Relaxed structures: R-3 MgPdF6(0001) on R-3 CaPtF6(01-12)

4 cells of MgPdF6(0001) on 3 of CaPtF6(01-12), with [11-20] along [2-1-10]; the film is strained by +4.3% and +3.0% in the plane and −3.2% along its normal. The learned potential PET-MAD placed the film on the substrate, for up to three pairs of terminations. DFT then relaxed up to 6 Å on each side of the interface, with the rest of the substrate held and the rest of the film rigid, and the same atoms of each slab alone.

The interface (15 Ca, 186 F, 16 Mg, 16 Pd and 15 Pt atoms), relaxed in r2SCAN+rVV10:
248
Lattice="5.0675 0 0 0 17.3325 0 0 0 50.4" pbc="T T F"
F 3.464 0.217 7.595
F 3.464 5.995 7.595
F 3.464 11.773 7.595
F 1.885 3.914 8.612
F 1.885 9.692 8.612
F 1.885 15.469 8.612
F 1.065 0.809 8.664
F 1.065 6.587 8.664
F 1.065 12.364 8.664
Pt 2.625 5.602 9.259
Pt 2.625 11.379 9.259
Pt 2.625 17.157 9.259
Ca 0.141 2.684 9.387
Ca 0.141 8.461 9.387
Ca 0.141 14.239 9.387
F 4.182 4.605 9.841
F 4.182 10.383 9.841
F 4.182 16.16 9.841
F 3.348 1.51 9.902
F 3.348 7.287 9.902
F 3.348 13.065 9.902
F 1.783 5.184 10.998
F 1.783 10.961 10.998
F 1.783 16.739 10.998
F 0.885 2.327 11.421
F 0.885 8.105 11.421
F 0.885 13.882 11.421
F 4.359 0.303 12.493
F 3.521 2.965 12.454
F 4.359 6.08 12.493
F 3.521 8.743 12.454
F 4.359 11.858 12.493
F 3.521 14.52 12.454
Pt 0 1.999 13.12
Ca 2.534 4.888 13.12
Pt 0 7.776 13.12
Ca 2.534 10.665 13.12
Pt 0 13.554 13.12
Ca 2.534 16.443 13.12
F 0.708 3.704 13.738
F 0.708 9.482 13.738
F 0.708 15.259 13.738
F 1.564 1.044 13.779
F 1.564 6.822 13.779
F 1.564 12.599 13.779
F 4.212 1.666 14.837
F 4.212 7.443 14.837
F 4.212 13.22 14.837
F 3.389 4.555 15.187
F 3.389 10.332 15.187
F 3.389 16.11 15.187
F 0.97 5.176 16.245
F 0.97 10.954 16.245
F 0.97 16.731 16.245
F 1.825 2.516 16.285
F 1.825 8.294 16.285
F 1.825 14.071 16.285
Ca 0 1.333 16.904
Pt 2.534 4.221 16.904
Ca 0 7.11 16.904
Pt 2.534 9.999 16.904
Ca 0 12.888 16.904
Pt 2.534 15.776 16.904
F 3.242 0.149 17.523
F 3.242 5.926 17.523
F 3.242 11.704 17.523
F 4.098 3.267 17.563
F 4.098 9.044 17.563
F 4.098 14.822 17.563
F 1.678 3.888 18.621
F 1.678 9.665 18.621
F 1.678 15.443 18.621
F 0.856 1 18.971
F 0.856 6.777 18.971
F 0.856 12.555 18.971
F 3.504 1.621 20.029
F 3.504 7.398 20.029
F 3.504 13.176 20.029
F 4.359 4.739 20.07
F 4.359 10.516 20.07
F 4.359 16.294 20.07
Pt 0.009 0.671 20.66
Ca 2.545 3.552 20.667
Pt 5.064 6.443 20.68
Ca 2.536 9.332 20.663
Pt 0.001 12.209 20.688
Ca 2.547 15.101 20.723
F 1.649 17.108 21.131
F 0.683 2.403 21.209
F 1.559 5.485 21.302
F 0.688 8.161 21.27
F 1.57 11.264 21.316
F 0.711 13.909 21.273
F 4.29 0.323 22.399
F 4.211 6.13 22.397
F 4.268 11.784 22.419
F 3.362 14.264 22.75
F 3.37 3.518 22.772
F 3.1 9.176 22.834
F 1.091 15.74 23.169
F 1.808 1.192 23.334
F 0.829 3.78 23.705
F 1.48 6.961 23.683
F 1.224 13.052 23.998
F 0.688 9.708 24.087
Pt 2.382 2.769 24.276
Pt 2.253 14.678 24.281
Pt 2.23 8.575 24.443
Ca 0.197 0.064 24.493
Ca 4.859 5.577 24.505
Ca 4.655 11.675 24.672
F 3.27 16.288 24.651
F 3.926 1.798 24.881
F 3.774 7.495 24.896
F 2.983 4.421 25.153
F 3.002 10.199 25.21
F 3.469 13.529 25.286
F 1.024 15.374 25.637
F 1.364 1.911 25.667
F 1.34 7.846 26.009
F 0.28 4.706 27.105
F 0.256 13.133 27.196
F 4.952 16.69 27.321
F 2.49 0.429 27.467
F 4.779 1.939 27.539
F 2.478 6.082 27.475
F 4.62 7.872 27.535
F 4.804 10.526 27.519
F 2.556 11.975 27.537
F 2.486 14.698 27.529
F 2.568 3.359 27.604
F 2.382 9.33 27.675
Mg 1.445 7.649 28.002
Mg 1.551 16.234 28.247
Pd 4.066 0.562 28.527
Pd 1.62 4.686 28.452
Pd 1.628 13.267 28.466
Pd 3.992 9.273 28.639
F 0.627 6.24 29.35
F 0.629 14.831 29.38
F 0.703 0.446 29.533
F 3.225 16.331 29.509
F 0.778 3.352 29.566
F 3.121 7.767 29.614
F 0.631 9.099 29.584
F 0.783 11.937 29.567
F 3.219 1.767 29.745
F 3.073 4.826 29.737
F 3.097 13.469 29.738
F 3.263 10.592 29.809
Mg 1.518 1.946 30.71
Mg 4.065 6.222 30.653
Mg 1.525 10.583 30.745
Mg 4.071 14.849 30.677
F 2.221 0.406 31.798
F 4.947 2.016 31.82
F 4.778 4.75 31.811
F 2.406 6.369 31.803
F 5.029 7.557 31.778
F 2.237 9.082 31.822
F 4.952 10.67 31.844
F 4.8 13.405 31.815
F 2.406 15.041 31.79
F 5.034 16.217 31.763
F 2.464 3.248 31.855
F 2.45 11.925 31.876
Pd 4.063 3.336 32.898
Pd 1.529 7.669 32.898
Pd 4.063 12.002 32.898
Pd 1.529 16.335 32.898
F 0.666 0.329 33.988
F 3.352 1.931 33.992
F 0.562 3.417 33.992
F 3.2 4.663 33.988
F 0.819 6.264 33.992
F 3.095 7.75 33.992
F 0.666 8.996 33.988
F 3.352 10.597 33.992
F 0.562 12.084 33.992
F 3.2 13.329 33.988
F 0.819 14.93 33.992
F 3.095 16.417 33.992
Mg 4.063 0.447 35.077
Mg 1.529 4.78 35.077
Mg 4.063 9.113 35.077
Mg 1.529 13.446 35.077
F 2.396 0.569 36.17
F 5.027 1.808 36.163
F 2.237 3.301 36.172
F 4.93 4.902 36.17
F 2.493 6.141 36.163
F 4.771 7.634 36.172
F 2.396 9.235 36.17
F 5.027 10.474 36.163
F 2.237 11.967 36.172
F 4.93 13.568 36.17
F 2.493 14.807 36.163
F 4.771 16.3 36.172
Pd 1.529 1.891 37.258
Pd 4.063 6.224 37.258
Pd 1.529 10.557 37.258
Pd 4.063 14.891 37.258
F 0.666 3.218 38.348
F 3.2 7.551 38.348
F 0.666 11.884 38.348
F 3.2 16.218 38.348
F 0.819 0.486 38.352
F 3.095 1.973 38.352
F 3.352 4.819 38.352
F 0.562 6.306 38.352
F 0.819 9.152 38.352
F 3.095 10.639 38.352
F 3.352 13.486 38.352
F 0.562 14.972 38.352
Mg 4.063 3.297 39.398
Mg 1.546 7.692 39.438
Mg 4.063 11.963 39.398
Mg 1.546 16.358 39.438
F 4.798 1.891 40.532
F 2.407 3.419 40.513
F 4.798 10.557 40.532
F 2.407 12.085 40.513
F 2.495 0.309 40.555
F 4.918 4.738 40.64
F 2.495 8.975 40.555
F 4.918 13.404 40.64
F 2.382 6.188 40.661
F 4.968 7.64 40.67
F 2.382 14.854 40.661
F 4.968 16.306 40.67
Pd 4.09 0.535 41.698
Pd 1.53 4.646 41.691
Pd 4.09 9.201 41.698
Pd 1.53 13.312 41.691
Mg 4.067 6.242 41.805
Mg 4.067 14.908 41.805
F 3.238 1.816 42.7
F 0.818 3.296 42.716
F 3.108 4.789 42.734
F 3.238 10.482 42.7
F 0.818 11.963 42.716
F 3.108 13.456 42.734
F 0.541 0.614 42.757
F 0.642 5.931 42.8
F 3.427 7.76 42.791
F 0.541 9.281 42.757
F 0.642 14.597 42.8
F 3.427 16.426 42.791

The strained slab of R-3 MgPdF6(0001) alone (96 F, 16 Mg and 16 Pd atoms), relaxed in r2SCAN+rVV10:
128
Lattice="5.0675 0 0 0 17.3325 0 0 0 28.8" pbc="T T F"
F 5.057 4.604 6.743
F 2.186 6.101 6.698
F 4.952 7.975 6.682
F 5.056 13.272 6.744
F 2.186 14.768 6.697
F 4.952 16.642 6.682
F 2.493 0.453 6.772
F 4.787 1.941 6.815
F 2.334 3.36 6.825
F 2.493 9.118 6.772
F 4.787 10.606 6.815
F 2.334 12.027 6.825
Mg 1.537 7.637 7.651
Mg 1.537 16.304 7.65
Pd 4.069 0.574 7.811
Pd 1.507 4.68 7.804
Pd 4.069 9.239 7.811
Pd 1.507 13.347 7.804
F 0.68 0.481 8.848
F 0.636 6.255 8.809
F 3.219 7.691 8.817
F 0.681 9.147 8.848
F 0.636 14.922 8.809
F 3.219 16.358 8.817
F 3.206 1.793 9.006
F 0.777 3.348 8.983
F 3.101 4.877 8.956
F 3.206 10.459 9.006
F 0.777 12.015 8.983
F 3.102 13.544 8.955
Mg 4.055 6.182 9.998
Mg 4.055 14.848 9.998
Mg 1.537 1.936 10.054
Mg 1.537 10.602 10.054
F 2.227 0.395 11.116
F 2.404 6.37 11.117
F 5.027 7.557 11.111
F 2.227 9.061 11.116
F 2.404 15.036 11.117
F 5.027 16.223 11.111
F 4.946 2.003 11.152
F 2.476 3.254 11.17
F 4.783 4.746 11.153
F 4.946 10.67 11.152
F 2.476 11.92 11.17
F 4.783 13.413 11.153
Pd 4.065 3.33 12.224
Pd 1.531 7.663 12.224
Pd 4.065 11.996 12.224
Pd 1.531 16.329 12.224
F 0.668 0.324 13.314
F 3.354 1.925 13.318
F 0.564 3.412 13.318
F 3.201 4.657 13.314
F 0.82 6.258 13.318
F 3.097 7.745 13.318
F 0.668 8.99 13.314
F 3.354 10.591 13.318
F 0.564 12.078 13.318
F 3.201 13.323 13.314
F 0.82 14.924 13.318
F 3.097 16.411 13.318
Mg 4.065 0.441 14.403
Mg 1.531 4.774 14.403
Mg 4.065 9.107 14.403
Mg 1.531 13.44 14.403
F 2.398 0.563 15.496
F 5.029 1.802 15.489
F 2.239 3.295 15.498
F 4.932 4.896 15.496
F 2.495 6.135 15.489
F 4.772 7.628 15.498
F 2.398 9.229 15.496
F 5.029 10.468 15.489
F 2.239 11.961 15.498
F 4.932 13.562 15.496
F 2.495 14.801 15.489
F 4.772 16.294 15.498
Pd 1.531 1.885 16.585
Pd 4.065 6.218 16.585
Pd 1.531 10.552 16.585
Pd 4.065 14.885 16.585
F 0.82 0.48 17.678
F 3.097 1.967 17.678
F 0.668 3.212 17.674
F 3.354 4.814 17.678
F 0.564 6.3 17.678
F 3.201 7.545 17.674
F 0.82 9.147 17.678
F 3.097 10.633 17.678
F 0.668 11.879 17.674
F 3.354 13.48 17.678
F 0.564 14.966 17.678
F 3.201 16.212 17.674
Mg 4.064 3.291 18.725
Mg 4.064 11.957 18.725
Mg 1.548 7.686 18.765
Mg 1.548 16.352 18.765
F 2.409 3.413 19.84
F 2.409 12.079 19.84
F 2.497 0.303 19.881
F 4.8 1.885 19.859
F 2.497 8.97 19.881
F 4.8 10.551 19.859
F 4.92 4.732 19.967
F 2.384 6.182 19.987
F 4.97 7.634 19.996
F 4.92 13.398 19.967
F 2.384 14.848 19.987
F 4.97 16.3 19.996
Pd 4.091 0.529 21.024
Pd 1.532 4.64 21.017
Pd 4.091 9.195 21.024
Pd 1.532 13.306 21.017
Mg 4.069 6.236 21.131
Mg 4.069 14.902 21.131
F 3.24 1.81 22.026
F 0.82 3.291 22.042
F 3.24 10.476 22.026
F 0.82 11.957 22.042
F 0.543 0.609 22.083
F 3.109 4.783 22.06
F 0.644 5.925 22.126
F 3.429 7.754 22.118
F 0.543 9.275 22.083
F 3.109 13.45 22.06
F 0.644 14.591 22.126
F 3.429 16.421 22.118
